Relaxed structures from a DFT study of H2 adsorbed on Mo(110) precovered with 1.7 (Cp) per nm²

They can include metastable forms and reference structures, such as a clean host or a free molecule. Learned potentials proposed many of the starting structures, and made any amorphous part.

A slab (C15H17Mo100), relaxed in rev-vdW-DF2 with the first 50 atoms held:
132
Lattice="13.6343 0 0 -4.5448 12.8545 0 0 0 22.5" pbc="T T F"
Mo 0 0 6
Mo 2.727 0 6
Mo 5.454 0 6
Mo 8.181 0 6
Mo 10.907 0 6
Mo -0.909 2.571 6
Mo 1.818 2.571 6
Mo 4.545 2.571 6
Mo 7.272 2.571 6
Mo 9.998 2.571 6
Mo -1.818 5.142 6
Mo 0.909 5.142 6
Mo 3.636 5.142 6
Mo 6.363 5.142 6
Mo 9.089 5.142 6
Mo -2.727 7.713 6
Mo 0 7.713 6
Mo 2.727 7.713 6
Mo 5.454 7.713 6
Mo 8.181 7.713 6
Mo -3.636 10.284 6
Mo -0.909 10.284 6
Mo 1.818 10.284 6
Mo 4.545 10.284 6
Mo 7.272 10.284 6
Mo 0.909 1.286 8.226
Mo 3.636 1.286 8.226
Mo 6.363 1.286 8.226
Mo 9.089 1.286 8.226
Mo 11.816 1.286 8.226
Mo 0 3.856 8.226
Mo 2.727 3.856 8.226
Mo 5.454 3.856 8.226
Mo 8.181 3.856 8.226
Mo 10.907 3.856 8.226
Mo -0.909 6.427 8.226
Mo 1.818 6.427 8.226
Mo 4.545 6.427 8.226
Mo 7.272 6.427 8.226
Mo 9.999 6.427 8.226
Mo -1.818 8.998 8.226
Mo 0.909 8.998 8.226
Mo 3.636 8.998 8.226
Mo 6.363 8.998 8.226
Mo 9.089 8.998 8.226
Mo -2.727 11.569 8.226
Mo 0 11.569 8.226
Mo 2.727 11.569 8.226
Mo 5.454 11.569 8.226
Mo 8.181 11.569 8.226
Mo 7.277 2.592 10.444
Mo 12.716 2.553 10.438
Mo 0.904 5.131 10.411
Mo 9.116 5.143 10.434
Mo 2.72 7.693 10.445
Mo 8.171 7.704 10.447
Mo 10.891 7.724 10.444
Mo -3.619 10.287 10.44
Mo 4.555 10.288 10.437
Mo 6.331 12.85 10.44
Mo 0.898 12.851 10.436
Mo 2.709 0.008 10.467
Mo 8.157 0.009 10.476
Mo 1.809 2.581 10.465
Mo 4.566 2.559 10.453
Mo 9.998 2.569 10.455
Mo -1.799 5.141 10.47
Mo 3.651 5.124 10.463
Mo 6.363 5.159 10.465
Mo -0.007 7.713 10.458
Mo 5.437 7.724 10.473
Mo -0.89 10.281 10.47
Mo 1.834 10.272 10.48
Mo 7.284 10.275 10.473
Mo 9.078 12.849 10.458
Mo 2.78 3.827 12.54
Mo -0.938 6.487 12.546
Mo 2.717 11.561 12.545
Mo 3.605 1.277 12.559
Mo 11.823 1.311 12.62
Mo 8.183 3.837 12.61
Mo 10.01 6.428 12.559
Mo 1.839 6.458 12.579
Mo 7.278 6.457 12.563
Mo -1.806 9.002 12.613
Mo 6.4 9.01 12.576
Mo -2.752 11.58 12.591
Mo -0.012 11.555 12.567
Mo 5.465 11.579 12.554
Mo 8.206 11.564 12.575
Mo 0.864 1.284 12.706
Mo 6.325 1.259 12.701
Mo 9.044 1.315 12.673
Mo 10.949 3.841 12.662
Mo 0.036 3.896 12.667
Mo 5.499 3.87 12.709
Mo 4.51 6.415 12.702
Mo 0.917 8.956 12.718
Mo 3.67 9.03 12.706
Mo 9.117 9.009 12.69
H 9.694 8.938 14.499
C 12.994 1.585 14.644
C 11.754 2.44 14.646
C 7.043 3.596 14.643
C 2.917 6.668 14.634
C 1.685 7.538 14.644
H 8.833 9.066 14.569
C 0.507 2.521 14.732
C 8.277 2.732 14.65
C 12.218 3.847 14.727
C 7.803 1.33 14.754
C 5.89 2.669 14.753
C 4.076 7.587 14.752
C 2.165 8.935 14.765
C 6.371 1.319 14.941
C 0.018 3.872 14.903
C 3.6 8.939 14.944
H 1.475 2.223 15.146
H 11.597 4.654 15.13
H 8.422 0.524 15.161
H 4.923 2.974 15.163
H 7.056 4.51 15.245
H 2.905 5.748 15.228
H 0.826 7.218 15.242
H 5.038 7.276 15.172
H 1.547 9.732 15.191
H 12.994 0.678 15.255
H 10.924 2.118 15.281
H 9.114 3.058 15.274
H 5.81 0.521 15.422
H 0.568 4.673 15.395
H 4.162 9.727 15.442

A slab (C15H17Mo100), relaxed in rev-vdW-DF2 with the first 50 atoms held:
132
Lattice="13.6343 0 0 -4.5448 12.8545 0 0 0 22.5" pbc="T T F"
Mo 0 0 6
Mo 2.727 0 6
Mo 5.454 0 6
Mo 8.181 0 6
Mo 10.907 0 6
Mo -0.909 2.571 6
Mo 1.818 2.571 6
Mo 4.545 2.571 6
Mo 7.272 2.571 6
Mo 9.998 2.571 6
Mo -1.818 5.142 6
Mo 0.909 5.142 6
Mo 3.636 5.142 6
Mo 6.363 5.142 6
Mo 9.089 5.142 6
Mo -2.727 7.713 6
Mo 0 7.713 6
Mo 2.727 7.713 6
Mo 5.454 7.713 6
Mo 8.181 7.713 6
Mo -3.636 10.284 6
Mo -0.909 10.284 6
Mo 1.818 10.284 6
Mo 4.545 10.284 6
Mo 7.272 10.284 6
Mo 0.909 1.286 8.226
Mo 3.636 1.286 8.226
Mo 6.363 1.286 8.226
Mo 9.089 1.286 8.226
Mo 11.816 1.286 8.226
Mo 0 3.856 8.226
Mo 2.727 3.856 8.226
Mo 5.454 3.856 8.226
Mo 8.181 3.856 8.226
Mo 10.907 3.856 8.226
Mo -0.909 6.427 8.226
Mo 1.818 6.427 8.226
Mo 4.545 6.427 8.226
Mo 7.272 6.427 8.226
Mo 9.999 6.427 8.226
Mo -1.818 8.998 8.226
Mo 0.909 8.998 8.226
Mo 3.636 8.998 8.226
Mo 6.363 8.998 8.226
Mo 9.089 8.998 8.226
Mo -2.727 11.569 8.226
Mo 0 11.569 8.226
Mo 2.727 11.569 8.226
Mo 5.454 11.569 8.226
Mo 8.181 11.569 8.226
Mo 5.47 0.016 10.438
Mo 13.627 0.008 10.442
Mo 1.825 2.546 10.433
Mo 7.266 2.6 10.441
Mo 3.617 5.132 10.443
Mo 9.087 5.132 10.436
Mo -2.712 7.724 10.445
Mo 5.457 7.721 10.438
Mo -0.901 10.292 10.41
Mo 6.367 12.849 10.443
Mo 8.187 0.006 10.459
Mo -0.906 2.57 10.454
Mo 4.543 2.575 10.456
Mo 10.003 2.567 10.467
Mo 0.895 5.139 10.463
Mo 6.347 5.159 10.474
Mo 11.803 5.152 10.472
Mo 0.022 7.704 10.463
Mo 2.749 7.702 10.457
Mo 8.197 7.702 10.479
Mo -3.638 10.292 10.458
Mo 1.802 10.287 10.465
Mo 4.526 10.291 10.461
Mo 7.27 10.274 10.469
Mo -1.808 12.84 10.475
Mo 7.279 6.435 12.545
Mo 0.946 8.956 12.535
Mo 0.893 1.282 12.569
Mo 6.34 1.273 12.616
Mo 9.111 1.281 12.577
Mo 11.822 1.263 12.593
Mo -0.028 3.842 12.572
Mo 8.18 3.845 12.561
Mo 10.918 3.817 12.566
Mo 2.741 3.86 12.616
Mo -1.837 8.967 12.579
Mo 3.635 9.024 12.555
Mo 6.375 9.012 12.565
Mo -2.795 11.577 12.552
Mo 8.187 11.563 12.6
Mo 3.663 1.253 12.667
Mo 5.416 3.888 12.669
Mo 1.819 6.381 12.708
Mo 9.985 6.385 12.712
Mo -0.908 6.456 12.709
Mo 4.561 6.463 12.693
Mo 9.132 9.003 12.707
Mo -0.029 11.522 12.672
Mo 2.699 11.608 12.697
Mo 5.438 11.597 12.703
H 5.898 11.315 14.517
C 6.47 0.099 14.642
C 5.241 0.968 14.646
C 2.592 5.035 14.646
C -1.677 7.888 14.638
C -2.903 8.763 14.643
H 5.211 11.873 14.55
C 4.079 0.049 14.732
C 3.812 4.154 14.655
C 3.089 6.428 14.749
C 1.443 11.554 14.727
C 4.981 5.061 14.751
C -2.161 6.491 14.763
C 9.571 7.849 14.758
C 4.522 6.418 14.935
C 10.04 6.494 14.949
C 0.005 11.547 14.906
H 3.111 0.354 15.14
H 2.056 10.747 15.141
H 7.326 0.411 15.248
H 1.731 4.724 15.245
H 5.948 4.743 15.155
H -1.549 5.687 15.182
H 2.482 7.243 15.156
H -0.81 8.205 15.227
H 8.61 8.169 15.174
H -2.887 9.681 15.238
H 5.261 1.86 15.278
H 3.781 3.257 15.28
H 9.479 5.704 15.443
H 5.093 7.212 15.411
H -0.552 10.756 15.404

A slab (C15H17Mo100), relaxed in rev-vdW-DF2 with the first 50 atoms held:
132
Lattice="13.6343 0 0 -4.5448 12.8545 0 0 0 22.5" pbc="T T F"
Mo 0 0 6
Mo 2.727 0 6
Mo 5.454 0 6
Mo 8.181 0 6
Mo 10.907 0 6
Mo -0.909 2.571 6
Mo 1.818 2.571 6
Mo 4.545 2.571 6
Mo 7.272 2.571 6
Mo 9.998 2.571 6
Mo -1.818 5.142 6
Mo 0.909 5.142 6
Mo 3.636 5.142 6
Mo 6.363 5.142 6
Mo 9.089 5.142 6
Mo -2.727 7.713 6
Mo 0 7.713 6
Mo 2.727 7.713 6
Mo 5.454 7.713 6
Mo 8.181 7.713 6
Mo -3.636 10.284 6
Mo -0.909 10.284 6
Mo 1.818 10.284 6
Mo 4.545 10.284 6
Mo 7.272 10.284 6
Mo 0.909 1.286 8.226
Mo 3.636 1.286 8.226
Mo 6.363 1.286 8.226
Mo 9.089 1.286 8.226
Mo 11.816 1.286 8.226
Mo 0 3.856 8.226
Mo 2.727 3.856 8.226
Mo 5.454 3.856 8.226
Mo 8.181 3.856 8.226
Mo 10.907 3.856 8.226
Mo -0.909 6.427 8.226
Mo 1.818 6.427 8.226
Mo 4.545 6.427 8.226
Mo 7.272 6.427 8.226
Mo 9.999 6.427 8.226
Mo -1.818 8.998 8.226
Mo 0.909 8.998 8.226
Mo 3.636 8.998 8.226
Mo 6.363 8.998 8.226
Mo 9.089 8.998 8.226
Mo -2.727 11.569 8.226
Mo 0 11.569 8.226
Mo 2.727 11.569 8.226
Mo 5.454 11.569 8.226
Mo 8.181 11.569 8.226
Mo 4.55 2.579 10.432
Mo 9.995 2.558 10.443
Mo 0.9 5.121 10.424
Mo -1.814 5.152 10.449
Mo -0.002 7.705 10.447
Mo 2.716 7.705 10.443
Mo 8.176 7.706 10.426
Mo 4.553 10.29 10.45
Mo 9.995 10.278 10.412
Mo -1.828 12.841 10.445
Mo 3.619 12.839 10.424
Mo 6.356 12.85 10.447
Mo 5.436 0.014 10.47
Mo 13.616 0.007 10.465
Mo -0.906 2.572 10.481
Mo 1.837 2.559 10.47
Mo 7.27 2.569 10.459
Mo 3.634 5.139 10.459
Mo 6.365 5.146 10.476
Mo 9.101 5.133 10.476
Mo 5.441 7.721 10.476
Mo 10.898 7.723 10.462
Mo -0.897 10.268 10.464
Mo 1.818 10.287 10.481
Mo 7.285 10.278 10.462
Mo 0.058 3.885 12.546
Mo 2.734 11.633 12.546
Mo 6.379 1.318 12.555
Mo 9.111 1.312 12.6
Mo 2.752 3.882 12.554
Mo 5.468 3.878 12.582
Mo -0.917 6.448 12.558
Mo 1.835 6.457 12.601
Mo 7.289 6.452 12.576
Mo 9.985 6.467 12.568
Mo -1.78 8.973 12.582
Mo 6.405 8.999 12.568
Mo -2.711 11.594 12.586
Mo 5.476 11.568 12.557
Mo 8.143 11.598 12.581
Mo 0.926 1.246 12.694
Mo 3.663 1.321 12.699
Mo 11.791 1.282 12.71
Mo 8.201 3.824 12.711
Mo 10.934 3.895 12.7
Mo 4.507 6.436 12.711
Mo 0.914 8.975 12.711
Mo 3.664 9.036 12.699
Mo 9.115 9.033 12.663
Mo -0.044 11.57 12.693
H 9.54 8.882 14.508
H 8.809 9.366 14.507
C 10.193 1.56 14.645
C 8.969 2.44 14.649
C 2.949 6.7 14.649
C 1.711 7.561 14.645
C -1.631 11.82 14.644
C -2.858 12.691 14.644
C 2.168 1.232 14.763
C 11.357 2.471 14.754
C 9.458 3.834 14.758
C 4.1 7.626 14.757
C 2.183 8.963 14.753
C -0.473 12.735 14.761
C 3.6 1.232 14.946
C 10.894 3.829 14.935
C 3.617 8.978 14.934
H 10.173 0.643 15.242
H 1.556 2.042 15.173
H 8.108 2.127 15.247
H 12.315 2.152 15.176
H 8.851 4.643 15.175
H 2.941 5.785 15.247
H 0.855 7.238 15.244
H 5.066 7.323 15.174
H 1.564 9.76 15.178
H -1.65 10.893 15.225
H -3.727 12.366 15.224
H 0.494 12.423 15.168
H 4.168 2.032 15.417
H 11.457 4.618 15.429
H 4.173 9.772 15.428

A slab (C15H17Mo100), relaxed in rev-vdW-DF2 with the first 50 atoms held:
132
Lattice="13.6343 0 0 -4.5448 12.8545 0 0 0 22.5" pbc="T T F"
Mo 0 0 6
Mo 2.727 0 6
Mo 5.454 0 6
Mo 8.181 0 6
Mo 10.907 0 6
Mo -0.909 2.571 6
Mo 1.818 2.571 6
Mo 4.545 2.571 6
Mo 7.272 2.571 6
Mo 9.998 2.571 6
Mo -1.818 5.142 6
Mo 0.909 5.142 6
Mo 3.636 5.142 6
Mo 6.363 5.142 6
Mo 9.089 5.142 6
Mo -2.727 7.713 6
Mo 0 7.713 6
Mo 2.727 7.713 6
Mo 5.454 7.713 6
Mo 8.181 7.713 6
Mo -3.636 10.284 6
Mo -0.909 10.284 6
Mo 1.818 10.284 6
Mo 4.545 10.284 6
Mo 7.272 10.284 6
Mo 0.909 1.286 8.226
Mo 3.636 1.286 8.226
Mo 6.363 1.286 8.226
Mo 9.089 1.286 8.226
Mo 11.816 1.286 8.226
Mo 0 3.856 8.226
Mo 2.727 3.856 8.226
Mo 5.454 3.856 8.226
Mo 8.181 3.856 8.226
Mo 10.907 3.856 8.226
Mo -0.909 6.427 8.226
Mo 1.818 6.427 8.226
Mo 4.545 6.427 8.226
Mo 7.272 6.427 8.226
Mo 9.999 6.427 8.226
Mo -1.818 8.998 8.226
Mo 0.909 8.998 8.226
Mo 3.636 8.998 8.226
Mo 6.363 8.998 8.226
Mo 9.089 8.998 8.226
Mo -2.727 11.569 8.226
Mo 0 11.569 8.226
Mo 2.727 11.569 8.226
Mo 5.454 11.569 8.226
Mo 8.181 11.569 8.226
Mo -0.901 2.581 10.444
Mo 4.556 2.587 10.447
Mo 11.802 5.128 10.428
Mo 6.377 5.162 10.419
Mo -0.008 7.695 10.444
Mo 8.181 7.714 10.436
Mo 1.825 10.294 10.445
Mo 4.537 10.265 10.428
Mo -1.826 12.843 10.432
Mo 6.349 12.841 10.444
Mo 5.432 0.016 10.475
Mo 8.159 0.003 10.463
Mo 13.619 0.014 10.478
Mo 1.84 2.556 10.475
Mo 7.288 2.568 10.463
Mo 10.014 2.556 10.469
Mo 0.919 5.122 10.463
Mo 9.085 5.14 10.457
Mo 3.627 5.157 10.463
Mo 2.708 7.723 10.469
Mo 5.453 7.708 10.457
Mo 10.897 7.717 10.457
Mo -3.631 10.291 10.471
Mo -0.891 10.274 10.478
Mo 7.279 10.275 10.457
Mo 0.917 1.288 12.546
Mo 0.007 3.843 12.549
Mo -0.001 11.577 12.546
Mo 2.712 11.572 12.549
Mo 5.45 3.851 12.606
Mo 8.205 3.862 12.562
Mo 10.899 3.901 12.559
Mo -0.899 6.447 12.596
Mo 7.271 6.428 12.572
Mo 9.981 6.438 12.569
Mo 4.542 6.451 12.562
Mo 3.682 9.005 12.559
Mo 6.38 8.986 12.571
Mo -2.72 11.578 12.557
Mo 5.468 11.585 12.596
Mo 3.617 1.259 12.713
Mo 6.367 1.333 12.712
Mo 9.088 1.256 12.711
Mo 11.83 1.321 12.711
Mo 2.77 3.876 12.713
Mo 1.79 6.417 12.711
Mo -1.784 8.966 12.706
Mo 0.938 9.023 12.711
Mo 9.083 8.992 12.704
Mo 8.139 11.589 12.707
H 9.461 8.695 14.507
H 8.718 9.215 14.521
C 5.588 2.74 14.648
C 4.357 3.611 14.648
C 0.194 6.678 14.645
C 5.322 12.693 14.644
C -1.033 7.549 14.651
C 6.553 11.827 14.65
C 10.339 1.238 14.759
C 5.108 1.343 14.763
C 3.199 2.692 14.762
C 1.356 7.591 14.759
C -0.548 8.947 14.754
C 7.709 12.75 14.754
C 11.774 1.25 14.942
C 0.888 8.947 14.942
C 3.675 1.34 14.951
H 5.725 0.54 15.179
H 9.72 2.04 15.173
H 2.237 3.006 15.179
H 6.447 3.064 15.243
H 4.376 4.528 15.244
H 0.175 5.755 15.231
H -1.894 7.232 15.245
H 2.319 7.274 15.173
H -1.16 9.752 15.175
H 6.542 10.909 15.244
H 4.458 12.366 15.231
H 8.671 12.442 15.174
H 3.115 0.549 15.445
H 12.327 2.039 15.447
H 1.448 9.732 15.447

A slab (C15H17Mo100), relaxed in rev-vdW-DF2 with the first 50 atoms held:
132
Lattice="13.6343 0 0 -4.5448 12.8545 0 0 0 22.5" pbc="T T F"
Mo 0 0 6
Mo 2.727 0 6
Mo 5.454 0 6
Mo 8.181 0 6
Mo 10.907 0 6
Mo -0.909 2.571 6
Mo 1.818 2.571 6
Mo 4.545 2.571 6
Mo 7.272 2.571 6
Mo 9.998 2.571 6
Mo -1.818 5.142 6
Mo 0.909 5.142 6
Mo 3.636 5.142 6
Mo 6.363 5.142 6
Mo 9.089 5.142 6
Mo -2.727 7.713 6
Mo 0 7.713 6
Mo 2.727 7.713 6
Mo 5.454 7.713 6
Mo 8.181 7.713 6
Mo -3.636 10.284 6
Mo -0.909 10.284 6
Mo 1.818 10.284 6
Mo 4.545 10.284 6
Mo 7.272 10.284 6
Mo 0.909 1.286 8.226
Mo 3.636 1.286 8.226
Mo 6.363 1.286 8.226
Mo 9.089 1.286 8.226
Mo 11.816 1.286 8.226
Mo 0 3.856 8.226
Mo 2.727 3.856 8.226
Mo 5.454 3.856 8.226
Mo 8.181 3.856 8.226
Mo 10.907 3.856 8.226
Mo -0.909 6.427 8.226
Mo 1.818 6.427 8.226
Mo 4.545 6.427 8.226
Mo 7.272 6.427 8.226
Mo 9.999 6.427 8.226
Mo -1.818 8.998 8.226
Mo 0.909 8.998 8.226
Mo 3.636 8.998 8.226
Mo 6.363 8.998 8.226
Mo 9.089 8.998 8.226
Mo -2.727 11.569 8.226
Mo 0 11.569 8.226
Mo 2.727 11.569 8.226
Mo 5.454 11.569 8.226
Mo 8.181 11.569 8.226
Mo 2.694 0.004 10.439
Mo -0.898 2.586 10.442
Mo 4.537 2.556 10.443
Mo 9.104 5.112 10.439
Mo 0.917 5.154 10.445
Mo 2.725 7.711 10.438
Mo 10.895 7.7 10.443
Mo 6.359 12.849 10.442
Mo 8.161 0.012 10.464
Mo 13.613 0.01 10.455
Mo 1.815 2.576 10.459
Mo 7.256 2.584 10.459
Mo 10.015 2.554 10.455
Mo -1.812 5.14 10.459
Mo 3.648 5.133 10.468
Mo 6.368 5.153 10.452
Mo -0.013 7.721 10.469
Mo 5.442 7.722 10.456
Mo 8.176 7.698 10.459
Mo -3.619 10.274 10.459
Mo -0.901 10.292 10.452
Mo 1.831 10.277 10.457
Mo 4.553 10.296 10.464
Mo 7.29 10.27 10.465
Mo 0.896 12.846 10.458
Mo 8.225 3.853 12.544
Mo -2.745 11.61 12.544
Mo 3.641 1.31 12.615
Mo 9.04 1.272 12.551
Mo -0.011 3.842 12.618
Mo 7.26 6.447 12.559
Mo 10.02 6.44 12.615
Mo 1.836 6.454 12.566
Mo 4.532 6.495 12.564
Mo 0.976 9.009 12.564
Mo 3.648 9.015 12.62
Mo 6.369 8.998 12.599
Mo 8.185 11.518 12.551
Mo 0.022 11.565 12.559
Mo 2.723 11.574 12.598
Mo 5.443 11.553 12.583
Mo 11.786 1.242 12.695
Mo 0.864 1.311 12.669
Mo 6.321 1.287 12.707
Mo 10.947 3.82 12.672
Mo 2.771 3.85 12.665
Mo 5.479 3.895 12.695
Mo -0.93 6.466 12.665
Mo -1.79 9.035 12.695
Mo 9.104 8.96 12.708
C 0.098 2.694 14.644
C -1.134 3.558 14.645
C -0.38 1.292 14.741
C 4.809 1.554 14.651
C 3.566 2.398 14.656
C 5.95 2.496 14.747
C 11.344 2.632 14.743
C 4.018 3.807 14.746
C 11.072 6.73 14.657
C -1.385 7.629 14.748
C 9.86 7.619 14.651
C 10.366 9.009 14.746
C 11.824 1.283 14.935
C 5.45 3.841 14.932
C -1.833 8.989 14.932
H 0.237 0.48 15.138
H 10.373 2.935 15.145
H 3.39 4.611 15.146
H -0.418 7.306 15.147
H 4.816 0.638 15.248
H 6.92 2.203 15.159
H 8.995 7.319 15.248
H 9.763 9.826 15.155
H 2.732 2.065 15.281
H 0.934 3.016 15.271
H -1.113 4.452 15.273
H 11.037 5.833 15.28
H 11.263 0.482 15.411
H 5.995 4.648 15.416
H -1.256 9.774 15.416
H 8.663 0.491 15.949
H 8.798 0.793 16.628

A slab (C15H17Mo100), relaxed in rev-vdW-DF2 with the first 50 atoms held:
132
Lattice="13.6343 0 0 -4.5448 12.8545 0 0 0 25" pbc="T T F"
Mo 0 0 6
Mo 2.727 0 6
Mo 5.454 0 6
Mo 8.181 0 6
Mo 10.907 0 6
Mo -0.909 2.571 6
Mo 1.818 2.571 6
Mo 4.545 2.571 6
Mo 7.272 2.571 6
Mo 9.998 2.571 6
Mo -1.818 5.142 6
Mo 0.909 5.142 6
Mo 3.636 5.142 6
Mo 6.363 5.142 6
Mo 9.089 5.142 6
Mo -2.727 7.713 6
Mo 0 7.713 6
Mo 2.727 7.713 6
Mo 5.454 7.713 6
Mo 8.181 7.713 6
Mo -3.636 10.284 6
Mo -0.909 10.284 6
Mo 1.818 10.284 6
Mo 4.545 10.284 6
Mo 7.272 10.284 6
Mo 0.909 1.286 8.226
Mo 3.636 1.286 8.226
Mo 6.363 1.286 8.226
Mo 9.089 1.286 8.226
Mo 11.816 1.286 8.226
Mo 0 3.856 8.226
Mo 2.727 3.856 8.226
Mo 5.454 3.856 8.226
Mo 8.181 3.856 8.226
Mo 10.907 3.856 8.226
Mo -0.909 6.427 8.226
Mo 1.818 6.427 8.226
Mo 4.545 6.427 8.226
Mo 7.272 6.427 8.226
Mo 9.999 6.427 8.226
Mo -1.818 8.998 8.226
Mo 0.909 8.998 8.226
Mo 3.636 8.998 8.226
Mo 6.363 8.998 8.226
Mo 9.089 8.998 8.226
Mo -2.727 11.569 8.226
Mo 0 11.569 8.226
Mo 2.727 11.569 8.226
Mo 5.454 11.569 8.226
Mo 8.181 11.569 8.226
Mo 2.738 0.002 10.437
Mo 10.939 0.005 10.441
Mo 12.716 2.567 10.436
Mo 6.375 5.133 10.439
Mo 0.914 5.16 10.446
Mo 2.731 7.725 10.411
Mo 8.154 7.71 10.432
Mo 4.553 10.304 10.441
Mo 9.995 10.262 10.445
Mo 8.189 0.007 10.458
Mo 1.802 2.582 10.481
Mo 4.531 2.57 10.469
Mo 7.263 2.572 10.453
Mo 9.989 2.575 10.47
Mo -1.805 5.133 10.47
Mo 3.645 5.141 10.46
Mo 9.092 5.15 10.453
Mo -0.016 7.733 10.464
Mo 5.437 7.715 10.475
Mo 10.91 7.7 10.462
Mo -0.931 10.296 10.453
Mo 1.826 10.273 10.464
Mo 7.274 10.284 10.458
Mo -4.521 12.845 10.476
Mo 0.925 12.841 10.466
Mo 0.915 1.295 12.545
Mo 4.577 6.36 12.548
Mo 0.857 9.025 12.538
Mo 3.648 1.296 12.571
Mo 6.387 1.28 12.607
Mo 9.061 1.304 12.579
Mo 11.805 1.275 12.556
Mo 5.456 3.843 12.606
Mo 8.149 3.85 12.611
Mo 10.859 3.854 12.568
Mo 1.796 6.395 12.577
Mo 7.278 6.405 12.57
Mo 9.993 6.398 12.567
Mo 9.088 9.016 12.614
Mo 5.446 11.542 12.622
Mo 0.032 11.581 12.557
Mo -0.036 3.827 12.71
Mo 2.718 3.897 12.713
Mo -0.88 6.439 12.705
Mo -1.863 8.985 12.707
Mo 3.601 8.955 12.669
Mo 6.324 9.015 12.665
Mo 8.223 11.541 12.673
Mo -2.693 11.596 12.703
Mo 2.773 11.573 12.708
C 1.95 5.313 14.641
C 0.721 6.186 14.633
C 10.233 9.26 14.645
C 5.519 10.398 14.644
C 4.285 11.262 14.645
C 5.048 8.994 14.733
C 9 10.126 14.652
C 3.132 10.332 14.73
C 1.466 3.916 14.759
C -0.44 5.271 14.758
C -2.247 10.186 14.753
C 9.474 11.527 14.758
C 0.032 3.918 14.946
C 3.613 8.978 14.905
C -2.728 11.536 14.942
H 5.663 8.185 15.14
H 2.164 10.634 15.143
H 2.081 3.114 15.18
H -1.402 5.584 15.176
H 2.809 5.629 15.241
H 0.738 7.106 15.227
H 10.219 8.347 15.247
H -1.28 9.881 15.163
H 8.857 12.335 15.165
H 8.162 9.8 15.275
H 6.352 10.717 15.276
H 4.29 12.165 15.263
H -0.535 3.128 15.435
H 3.056 8.179 15.392
H -2.162 12.336 15.414
H 1.138 1.224 17.036
H 0.429 1.451 17.138

A slab (C15H17Mo100), relaxed in rev-vdW-DF2 with the first 50 atoms held:
132
Lattice="13.6343 0 0 -4.5448 12.8545 0 0 0 25" pbc="T T F"
Mo 0 0 6
Mo 2.727 0 6
Mo 5.454 0 6
Mo 8.181 0 6
Mo 10.907 0 6
Mo -0.909 2.571 6
Mo 1.818 2.571 6
Mo 4.545 2.571 6
Mo 7.272 2.571 6
Mo 9.998 2.571 6
Mo -1.818 5.142 6
Mo 0.909 5.142 6
Mo 3.636 5.142 6
Mo 6.363 5.142 6
Mo 9.089 5.142 6
Mo -2.727 7.713 6
Mo 0 7.713 6
Mo 2.727 7.713 6
Mo 5.454 7.713 6
Mo 8.181 7.713 6
Mo -3.636 10.284 6
Mo -0.909 10.284 6
Mo 1.818 10.284 6
Mo 4.545 10.284 6
Mo 7.272 10.284 6
Mo 0.909 1.286 8.226
Mo 3.636 1.286 8.226
Mo 6.363 1.286 8.226
Mo 9.089 1.286 8.226
Mo 11.816 1.286 8.226
Mo 0 3.856 8.226
Mo 2.727 3.856 8.226
Mo 5.454 3.856 8.226
Mo 8.181 3.856 8.226
Mo 10.907 3.856 8.226
Mo -0.909 6.427 8.226
Mo 1.818 6.427 8.226
Mo 4.545 6.427 8.226
Mo 7.272 6.427 8.226
Mo 9.999 6.427 8.226
Mo -1.818 8.998 8.226
Mo 0.909 8.998 8.226
Mo 3.636 8.998 8.226
Mo 6.363 8.998 8.226
Mo 9.089 8.998 8.226
Mo -2.727 11.569 8.226
Mo 0 11.569 8.226
Mo 2.727 11.569 8.226
Mo 5.454 11.569 8.226
Mo 8.181 11.569 8.226
Mo 10.934 0.002 10.433
Mo 4.539 2.552 10.447
Mo 12.714 2.579 10.438
Mo 6.372 5.145 10.435
Mo 2.715 7.711 10.437
Mo 8.149 7.707 10.44
Mo 4.548 10.305 10.445
Mo 9.99 10.263 10.442
Mo -1.822 12.843 10.411
Mo 8.178 0.013 10.463
Mo 1.808 2.571 10.46
Mo 7.259 2.58 10.47
Mo 9.997 2.563 10.453
Mo -1.81 5.139 10.452
Mo 0.922 5.142 10.468
Mo 3.651 5.131 10.48
Mo 9.099 5.138 10.47
Mo -0.016 7.726 10.467
Mo 5.429 7.722 10.476
Mo 10.899 7.705 10.458
Mo -0.918 10.294 10.464
Mo 1.84 10.272 10.453
Mo 7.27 10.283 10.458
Mo 0.925 12.835 10.465
Mo -4.528 12.852 10.474
Mo 0.878 1.352 12.548
Mo 4.539 6.419 12.544
Mo 0.052 11.543 12.539
Mo 3.659 1.318 12.579
Mo 9.094 1.313 12.567
Mo 11.81 1.306 12.569
Mo -0.001 3.871 12.605
Mo 8.229 3.859 12.567
Mo 10.94 3.864 12.61
Mo -0.932 6.436 12.607
Mo 1.806 6.418 12.571
Mo 7.283 6.439 12.556
Mo 10.028 6.411 12.579
Mo 0.877 8.988 12.557
Mo 9.099 9.025 12.624
Mo 5.455 11.551 12.616
Mo 6.334 1.276 12.706
Mo 2.736 3.817 12.712
Mo 5.491 3.887 12.71
Mo -1.863 8.995 12.709
Mo 3.602 8.971 12.704
Mo 6.322 9.026 12.671
Mo -2.691 11.614 12.669
Mo 2.772 11.581 12.708
Mo 8.219 11.553 12.665
C 4.738 1.536 14.635
C 3.507 2.407 14.641
C 10.263 9.308 14.646
C 9.027 10.169 14.644
C 4.31 11.301 14.647
C -2.219 10.239 14.731
C 5.545 10.439 14.653
C 9.496 11.574 14.732
C 5.897 2.454 14.759
C 3.988 3.804 14.758
C 5.072 9.037 14.759
C 3.157 10.374 14.755
C 5.422 3.806 14.947
C 3.641 9.026 14.945
C -2.704 11.592 14.905
H -1.253 9.94 15.148
H 8.879 12.382 15.138
H 4.723 0.617 15.232
H 2.649 2.089 15.244
H 6.86 2.142 15.176
H 3.371 4.606 15.177
H 5.693 8.23 15.162
H 2.189 10.679 15.166
H 4.322 12.215 15.249
H 10.259 8.406 15.264
H 8.194 9.848 15.276
H 6.382 10.765 15.277
H 5.986 4.597 15.436
H 3.079 8.223 15.417
H -2.147 12.392 15.39
H 0.67 9.024 16.873
H 0.361 9.186 17.539
